Relaxed crystal structures

Ba2O(O2) (P4/mmm), relaxed in r2SCAN:
{"group": "P4/mmm", "cell": {"a": 3.812, "c": 6.605}, "sites": [["Ba", "1a", 0, 0, 0], ["Ba", "1d", 0.5, 0.5, 0.5], ["O", "1c", 0.5, 0.5, 0], ["O", "2g", 0, 0, 0.3893]]}

Ba5Bi2O9(O2) (Amm2), relaxed in r2SCAN:
{"group": "Amm2", "cell": {"a": 9.393, "b": 6.189, "c": 10.602}, "sites": [["Ba", "2a", 0, 0, 0.3006], ["Ba", "2a", 0, 0, 0.6347], ["Ba", "2b", 0.5, 0, 0.3333], ["Ba", "4c", 0.2665, 0, -0.0067], ["Bi", "4c", 0.3406, 0, 0.6648], ["O", "2b", 0.5, 0, 0.8178], ["O", "4e", 0.5, 0.2297, 0.5938], ["O", "4c", 0.2412, 0, 0.4932], ["O", "8f", 0.2237, 0.2401, 0.7484], ["O", "4d", 0, 0.1193, 0.0319]]}

Ba8(O2)9 (Immm), relaxed in r2SCAN:
{"group": "Immm", "cell": {"a": 7.717, "b": 7.801, "c": 14.194}, "sites": [["Ba", "8n", 0.257, 0.2618, 0], ["Ba", "4i", 0, 0, 0.2615], ["Ba", "4j", 0.5, 0, 0.2452], ["O", "8m", 0.0863, 0, 0.076], ["O", "4j", 0.5, 0, 0.0524], ["O", "4j", 0.5, 0, 0.4474], ["O", "4i", 0, 0, 0.448], ["O", "16o", 0.2494, 0.2589, 0.1981]]}

Ba8(O2)9 (Fmmm), relaxed in r2SCAN:
{"group": "Fmmm", "cell": {"a": 11.304, "b": 10.606, "c": 14.1}, "sites": [["Ba", "8g", 0.27, 0, 0], ["Ba", "8h", 0, 0.2362, 0], ["Ba", "8i", 0, 0, 0.2643], ["Ba", "8f", 0.25, 0.25, 0.25], ["O", "16n", 0.0589, 0, 0.0782], ["O", "8i", 0, 0, 0.4479], ["O", "16j", 0.25, 0.25, 0.0528], ["O", "16n", 0.2652, 0, 0.1996], ["O", "16m", 0, 0.2461, 0.1973]]}

Ba5O2(O2)3 (I4/mmm), relaxed in r2SCAN:
{"group": "I4/mmm", "cell": {"a": 3.815, "c": 33.098}, "sites": [["Ba", "2a", 0, 0, 0], ["Ba", "4e", 0, 0, 0.4001], ["Ba", "4e", 0, 0, 0.197], ["O", "4e", 0, 0, 0.1005], ["O", "4e", 0, 0, 0.4779], ["O", "4e", 0, 0, 0.3228], ["O", "4e", 0, 0, 0.2784]]}

Ba7O2(O2)5 (I4mm), relaxed in r2SCAN:
{"group": "I4mm", "cell": {"a": 3.809, "c": 47.315}, "sites": [["Ba", "2a", 0, 0, 0], ["Ba", "2a", 0, 0, 0.5759], ["Ba", "2a", 0, 0, 0.1411], ["Ba", "2a", 0, 0, 0.7152], ["Ba", "2a", 0, 0, 0.2881], ["Ba", "2a", 0, 0, 0.8608], ["Ba", "2a", 0, 0, 0.435], ["O", "2a", 0, 0, 0.0839], ["O", "2a", 0, 0, 0.9428], ["O", "2a", 0, 0, 0.4886], ["O", "2a", 0, 0, 0.5197], ["O", "2a", 0, 0, 0.6297], ["O", "2a", 0, 0, 0.6607], ["O", "2a", 0, 0, 0.2024], ["O", "2a", 0, 0, 0.2337], ["O", "2a", 0, 0, 0.7753], ["O", "2a", 0, 0, 0.8066], ["O", "2a", 0, 0, 0.3479], ["O", "2a", 0, 0, 0.3792]]}

Ba5O(O2)4 (I4mm), relaxed in r2SCAN:
{"group": "I4mm", "cell": {"a": 3.811, "c": 33.812}, "sites": [["Ba", "2a", 0, 0, 0], ["Ba", "2a", 0, 0, 0.592], ["Ba", "2a", 0, 0, 0.1954], ["Ba", "2a", 0, 0, 0.7968], ["Ba", "2a", 0, 0, 0.3985], ["O", "2a", 0, 0, 0.5082], ["O", "2a", 0, 0, 0.0748], ["O", "2a", 0, 0, 0.1181], ["O", "2a", 0, 0, 0.6757], ["O", "2a", 0, 0, 0.7195], ["O", "2a", 0, 0, 0.2775], ["O", "2a", 0, 0, 0.3213], ["O", "2a", 0, 0, 0.8784], ["O", "2a", 0, 0, 0.9221]]}

Ba7O2(O2)5 (I4/mmm), relaxed in r2SCAN:
{"group": "I4/mmm", "cell": {"a": 3.828, "c": 45.899}, "sites": [["Ba", "2a", 0, 0, 0], ["Ba", "4e", 0, 0, 0.4256], ["Ba", "4e", 0, 0, 0.1498], ["Ba", "4e", 0, 0, 0.2797], ["O", "4e", 0, 0, 0.219], ["O", "4e", 0, 0, 0.4839], ["O", "4e", 0, 0, 0.0585], ["O", "4e", 0, 0, 0.0908], ["O", "4e", 0, 0, 0.3675], ["O", "4e", 0, 0, 0.3355]]}

Ba7O2(O2)5 (Cmcm), relaxed in r2SCAN:
{"group": "Cmcm", "cell": {"a": 5.38, "b": 47.45, "c": 5.38}, "sites": [["Ba", "4c", 0, 0.2429, 0.25], ["Ba", "4c", 0, 0.8208, 0.25], ["Ba", "4c", 0, 0.6791, 0.25], ["Ba", "4c", 0, 0.3871, 0.25], ["Ba", "4c", 0, 0.1059, 0.25], ["Ba", "4c", 0, 0.9637, 0.25], ["Ba", "4c", 0, 0.536, 0.25], ["O", "4c", 0, 0.3311, 0.25], ["O", "4c", 0, 0.1884, 0.25], ["O", "4c", 0, 0.7655, 0.25], ["O", "4c", 0, 0.7345, 0.25], ["O", "4c", 0, 0.8756, 0.25], ["O", "4c", 0, 0.9067, 0.25], ["O", "4c", 0, 0.6244, 0.25], ["O", "4c", 0, 0.5933, 0.25], ["O", "4c", 0, 0.4483, 0.25], ["O", "4c", 0, 0.4796, 0.25], ["O", "4c", 0, 0.0517, 0.25], ["O", "4c", 0, 0.0206, 0.25]]}
